Relaxed crystal structures

NH4N5S4O (C2/m), relaxed in r2SCAN+D4:
{"group": "C2/m", "cell": {"a": 17.763, "b": 6.194, "c": 7.022, "beta": 107.31}, "sites": [["O", "4i", 0.1838, 0, 0.4717], ["N", "4i", 0.2136, 0, 0.8379], ["N", "4i", 0.3539, 0, 0.6652], ["N", "8j", 0.0904, 0.2051, 0.6089], ["N", "8j", 0.1171, 0.2035, 1.0053], ["H", "4i", 0.2951, 0, 0.5879], ["H", "4i", 0.3862, 0, 0.567], ["H", "8j", 0.1337, 0.3671, 0.242], ["S", "4i", 0.1472, 0, 0.6294], ["S", "4i", 0.1803, 0, 0.0335], ["S", "8j", 0.0513, 0.2154, 0.7916]]}

N2S3O2 (C2/c), relaxed in r2SCAN+D4:
{"group": "C2/c", "cell": {"a": 6.182, "b": 4.543, "c": 17.537, "beta": 82.55}, "sites": [["S", "4e", 0, 0.0407, 0.25], ["N", "8f", 0.0244, 0.2753, 0.1784], ["S", "8f", 0.0516, 0.1858, 0.0928], ["O", "8f", 0.0569, 0.8682, 0.0768]]}

S2N2 (P21/c), relaxed in r2SCAN+D4:
{"group": "P2_1/c", "cell": {"a": 4.412, "b": 3.758, "c": 8.355, "beta": 106.25}, "sites": [["S", "4e", 0.204, 0.1231, 0.1069], ["N", "4e", 0.8225, 0.0514, 0.0769]]}

(N3S4)(NO3) (Cm), relaxed in r2SCAN+D4:
{"group": "Cm", "cell": {"a": 9.607, "b": 11.582, "c": 5.478, "beta": 140.75}, "sites": [["S", "4b", 0, 0.0913, 0], ["N", "4b", 0.1298, 0.1431, -0.0441], ["S", "4b", 0.2929, 0.1267, -0.0345], ["N", "2a", 0.3605, 0, -0.0131], ["O", "2a", 0.8667, 0, 0.2123], ["N", "2a", 0.6548, 0, -0.0756], ["O", "4b", 0.5571, 0.0938, -0.2098]]}

(N3S4)(HSO4) (P1), relaxed in r2SCAN+D4:
{"group": "P1", "cell": {"a": 6.629, "b": 6.59, "c": 4.883, "alpha": 83.14, "beta": 85.66, "gamma": 102.38}, "sites": [["S", "1a", 0.896, 0.104, 0.018], ["S", "1a", 0.0711, 0.8715, 1.0229], ["N", "1a", 0.9801, 0.2708, 0.2071], ["N", "1a", 0.2491, 0.914, 0.2153], ["S", "1a", 0.1343, 0.3665, 0.4035], ["S", "1a", 0.3792, 0.0452, 0.4084], ["N", "1a", 0.3097, 0.2483, 0.4789], ["O", "1a", 0.822, 0.8575, 0.6551], ["S", "1a", 0.6735, 0.6599, 0.6321], ["O", "1a", 0.5793, 0.6773, 0.3735], ["O", "1a", 0.4823, 0.6423, -0.1419], ["O", "1a", 0.7579, 0.4769, 0.6914], ["H", "1a", 0.5306, 0.6463, 0.0446]]}

(N3S4)(HSO4) (P1), relaxed in r2SCAN:
{"group": "P1", "cell": {"a": 6.73, "b": 6.728, "c": 4.934, "alpha": 84.22, "beta": 86.77, "gamma": 102}, "sites": [["S", "1a", 0.896, 0.104, 0.018], ["S", "1a", 0.058, 0.8665, 0.0233], ["N", "1a", 0.9855, 0.2655, 0.2094], ["N", "1a", 0.233, 0.9004, 0.2205], ["S", "1a", 0.1407, 0.3548, 0.4075], ["S", "1a", 0.3657, 0.025, 0.4164], ["N", "1a", 0.3074, 0.2302, 0.4859], ["O", "1a", 0.8106, 0.8611, 0.6527], ["S", "1a", 0.6758, 0.6609, 0.6294], ["O", "1a", 0.5756, 0.6662, 0.3759], ["O", "1a", 0.4898, 0.6364, 0.8537], ["O", "1a", 0.774, 0.4916, 0.686], ["H", "1a", 0.5389, 0.6403, 0.0384]]}

(N2S3)(HSO4) (P-1), relaxed in r2SCAN+D4:
{"group": "P-1", "cell": {"a": 6.424, "b": 7.553, "c": 8.505, "alpha": 121.18, "beta": 107.19, "gamma": 93.87}, "sites": [["S", "2i", 0.9543, 0.2554, 0.1565], ["S", "2i", 0.2242, 1.1187, 0.2372], ["N", "2i", 0.1125, 0.4385, 0.168], ["N", "2i", 0.4235, 0.2824, 0.2623], ["S", "2i", 0.3713, 0.4538, 0.2141], ["O", "2i", 0.8275, 0.9386, 0.1757], ["S", "2i", 0.7114, 0.8872, 0.2781], ["O", "2i", 0.4695, 0.799, 0.1677], ["O", "2i", 0.7408, 0.1057, 0.4746], ["O", "2i", -0.181, 0.7537, 0.3368], ["H", "2i", 0.093, 0.8275, 0.4402]]}

(HS2O7)(N2S3) (P-1), relaxed in r2SCAN+D4:
{"group": "P-1", "cell": {"a": 6.346, "b": 7.704, "c": 9.651, "alpha": 68.01, "beta": 96.03, "gamma": 87.53}, "sites": [["S", "2i", 0.8398, 0.0948, 0.1001], ["S", "2i", 0.1447, 0.9236, 0.1892], ["N", "2i", -0.075, 0.2855, 0.1032], ["N", "2i", 0.2776, 0.0898, 0.2021], ["S", "2i", 0.1673, 0.2939, 0.1528], ["O", "2i", 0.845, 0.7204, 0.1485], ["S", "2i", 0.6707, 0.6157, 0.2141], ["O", "2i", 0.4865, 0.6339, 0.108], ["O", "2i", 0.741, 0.4272, 0.3208], ["O", "2i", 0.5761, 0.7299, 0.3134], ["S", "2i", 0.6893, 0.7234, 0.475], ["O", "2i", 0.4953, 0.8037, 0.5208], ["O", "2i", 0.7498, 0.5327, 0.5724], ["O", "2i", 0.8418, 0.8587, 0.4448], ["H", "2i", 0.4025, 0.7034, 0.5793]]}

(H2SO4)(N3S4)(HSO4) (P1), relaxed in r2SCAN+D4:
{"group": "P1", "cell": {"a": 7.52, "b": 8.675, "c": 4.694, "alpha": 81.39, "beta": 92.09, "gamma": 69.84}, "sites": [["S", "1a", 0.4465, 0.7447, 0.8], ["S", "1a", 0.7251, 0.5682, 0.8384], ["N", "1a", 0.4348, 0.8826, 0.9833], ["N", "1a", 0.8639, 0.6151, 0.0342], ["S", "1a", 0.5206, 0.9697, 0.1827], ["S", "1a", 0.9109, 0.7305, 0.222], ["N", "1a", 0.7406, 0.8869, 0.2784], ["O", "1a", 0.4831, 0.5258, 0.4559], ["S", "1a", 0.3994, 0.4021, 0.5587], ["O", "1a", 0.2896, 0.3711, 0.3209], ["O", "1a", 0.2429, 0.4822, 0.7597], ["O", "1a", 0.5304, 0.2494, 0.7327], ["H", "1a", 0.2794, 0.4325, 0.9686], ["S", "1a", 0.9731, 0.1272, 0.4698], ["O", "1a", 0.0671, 0.236, 0.6134], ["O", "1a", 0.8276, 0.2324, 0.2492], ["O", "1a", 0.8843, 0.0648, 0.7342], ["O", "1a", 0.1185, 0.9848, 0.3991], ["H", "1a", 0.1411, 0.2827, 0.476], ["H", "1a", 0.7538, 0.1467, 0.7449]]}

S4N2 (P42nm), relaxed in r2SCAN+D4:
{"group": "P4_2nm", "cell": {"a": 11.238, "c": 3.861}, "sites": [["S", "4c", 0.1168, 0.1168, -0.0057], ["N", "8d", 0.0732, 0.2448, 0.1017], ["S", "8d", 0.1517, 0.3595, 0.226], ["S", "4c", 0.2988, 0.2988, 0.5]]}

(H2SO4)2(N3S4)(HSO4) (P1), relaxed in r2SCAN+D4:
{"group": "P1", "cell": {"a": 7.993, "b": 9.955, "c": 4.593, "alpha": 99.16, "beta": 92.97, "gamma": 92.56}, "sites": [["S", "1a", 0.7961, 0.5914, 0.2305], ["S", "1a", 0.9717, 0.4449, 0.0969], ["N", "1a", 0.8696, 0.6979, 0.4968], ["N", "1a", 0.1399, 0.473, 0.2893], ["S", "1a", 1.0095, 0.7582, 0.7313], ["S", "1a", 0.2545, 0.5559, 0.5425], ["N", "1a", 0.1771, 0.6806, 0.7335], ["O", "1a", 0.6914, 0.4116, 0.7533], ["S", "1a", 0.5831, 0.2994, 0.8113], ["O", "1a", 0.4647, 0.2498, 0.5552], ["O", "1a", 0.4706, 0.3578, 0.0653], ["O", "1a", 0.6723, 0.1902, 0.9176], ["H", "1a", 0.4787, 0.3096, 0.2399], ["S", "1a", 0.038, 0.1078, 0.5315], ["O", "1a", 0.1654, 0.2041, 0.7453], ["O", "1a", 0.9382, 0.1876, 0.3646], ["O", "1a", 0.9282, 0.0487, 0.7522], ["O", "1a", 0.1243, 0.9969, 0.3782], ["H", "1a", 0.2777, 0.2107, 0.6609], ["H", "1a", 0.8347, 0.1091, 0.809], ["S", "1a", 0.488, 0.8849, 0.0436], ["O", "1a", 0.6331, 0.9791, 0.2241], ["O", "1a", 0.3872, 0.967, 0.8831], ["O", "1a", 0.3888, 0.8365, 0.2944], ["O", "1a", 0.5583, 0.7653, 0.8962], ["H", "1a", 0.6407, 0.0659, 0.1471], ["H", "1a", 0.3192, 0.9088, 0.387]]}

(H2SO4)2(N3S4)(HSO4) (P1), relaxed in PBE+D3:
{"group": "P1", "cell": {"a": 7.881, "b": 10.193, "c": 4.733, "alpha": 96.91, "beta": 92.92, "gamma": 92.22}, "sites": [["S", "1a", 0.7961, 0.5914, 0.2305], ["S", "1a", 0.9887, 0.4535, 0.147], ["N", "1a", 0.8503, 0.6994, 0.4874], ["N", "1a", 0.1523, 0.487, 0.3512], ["S", "1a", -0.0194, 0.7632, 0.7274], ["S", "1a", 0.2516, 0.5743, 0.6041], ["N", "1a", 0.1563, 0.6939, 0.7616], ["O", "1a", 0.7186, 0.4136, 0.7816], ["S", "1a", 0.5942, 0.3088, 0.8279], ["O", "1a", 0.4749, 0.275, 0.5728], ["O", "1a", 0.4767, 0.367, 0.0699], ["O", "1a", 0.6704, 0.192, 0.9291], ["H", "1a", 0.4925, 0.326, 0.2525], ["S", "1a", 0.0425, 0.1175, 0.5476], ["O", "1a", 0.1732, 0.2108, 0.749], ["O", "1a", 0.9388, 0.1959, 0.3793], ["O", "1a", 0.9333, 0.0593, 0.7725], ["O", "1a", 0.1288, 1.0083, 0.4016], ["H", "1a", 0.2853, 0.2244, 0.6597], ["H", "1a", 0.8366, 0.1184, 0.8252], ["S", "1a", 0.4841, 0.8885, 0.071], ["O", "1a", 0.6289, 0.9843, 0.2416], ["O", "1a", 0.3819, 0.9656, 0.8972], ["O", "1a", 0.3804, 0.8427, 0.32], ["O", "1a", 0.5613, 0.7708, 0.9467], ["H", "1a", 0.6336, 0.068, 0.153], ["H", "1a", 0.3048, 0.9141, 0.3942]]}

(H2SO4)2(N3S4)(HSO4) (P1), relaxed in r2SCAN+D4:
{"group": "P1", "cell": {"a": 9.153, "b": 8.847, "c": 6.851, "alpha": 96.63, "beta": 106.37, "gamma": 125.16}, "sites": [["S", "1a", 0.895, 0.135, 0.53], ["S", "1a", 0.8254, 0.8254, 0.7258], ["N", "1a", -0.1646, -0.0097, 0.6571], ["N", "1a", 0.9059, 0.7366, 0.6249], ["S", "1a", 0.0252, 0.0955, 0.3441], ["S", "1a", 0.0026, 0.7675, 0.4611], ["N", "1a", 0.0345, -0.0731, 0.3623], ["S", "1a", 0.4212, -0.1411, -0.1562], ["S", "1a", 0.4927, 0.4016, -0.059], ["S", "1a", 0.0527, 0.4378, 0.1224], ["O", "1a", 0.4322, -0.0959, 0.6529], ["O", "1a", 0.4216, 0.4708, 0.7862], ["O", "1a", 0.8563, 0.3233, 0.9159], ["O", "1a", 0.566, 0.8232, 0.9488], ["O", "1a", 0.6898, 0.4713, 0.982], ["O", "1a", 0.2248, 0.6943, 0.817], ["O", "1a", 0.1593, 0.6571, 0.1528], ["O", "1a", 0.3463, 0.1875, -0.1177], ["O", "1a", 0.1568, 0.3786, 0.0649], ["O", "1a", 0.5081, 0.0413, 0.034], ["O", "1a", 0.5204, 0.5033, 0.1684], ["O", "1a", 1.0179, 0.4093, 0.311], ["H", "1a", 0.4447, 0.1017, 0.98], ["H", "1a", 0.3915, 0.4668, 1.1514], ["H", "1a", 0.7787, 0.3657, 0.9347], ["H", "1a", 0.5027, 0.6774, 0.8789], ["H", "1a", 0.1893, 0.6817, 1.0216]]}

(H2SO4)2(N3S4)(HSO4) (P1), relaxed in r2SCAN+D4:
{"group": "P1", "cell": {"a": 8.95, "b": 8.403, "c": 7.548, "alpha": 102.01, "beta": 104.13, "gamma": 126.05}, "sites": [["S", "1a", 0.969, 0.69, 0.528], ["S", "1a", 0.0257, -0.0572, 0.2904], ["N", "1a", 0.0346, 0.8013, 0.3877], ["N", "1a", 0.9149, 0.0209, 0.3449], ["S", "1a", 0.8175, 0.7465, 0.6602], ["S", "1a", 0.7994, 0.0143, 0.4722], ["N", "1a", 0.7688, 0.8828, 0.5984], ["S", "1a", 0.3759, 0.7136, 0.7888], ["S", "1a", 0.451, 0.288, 0.9641], ["S", "1a", 0.0221, 0.3734, 0.1134], ["O", "1a", 0.3783, 0.7956, 0.6417], ["O", "1a", 0.4851, 0.6254, 0.7862], ["O", "1a", 0.8292, 0.2542, 0.9076], ["O", "1a", 0.5223, 0.907, 1.0094], ["O", "1a", 0.6576, 0.4079, 0.9781], ["O", "1a", 0.1755, 0.5483, 0.7794], ["O", "1a", 0.1816, 0.6099, 0.1359], ["O", "1a", 0.3037, 0.2511, 0.783], ["O", "1a", 0.0978, 0.2639, 0.0812], ["O", "1a", 0.3647, 0.0872, -0.0139], ["O", "1a", 0.4876, 0.4538, 0.1537], ["O", "1a", -0.024, 0.3904, 0.28], ["H", "1a", 0.481, -0.0041, 1.0174], ["H", "1a", 0.3485, 0.3934, 0.1403], ["H", "1a", 0.7531, 0.3036, 0.9276], ["H", "1a", 0.4016, 0.4719, 0.7826], ["H", "1a", 0.1882, 0.5961, 0.003]]}
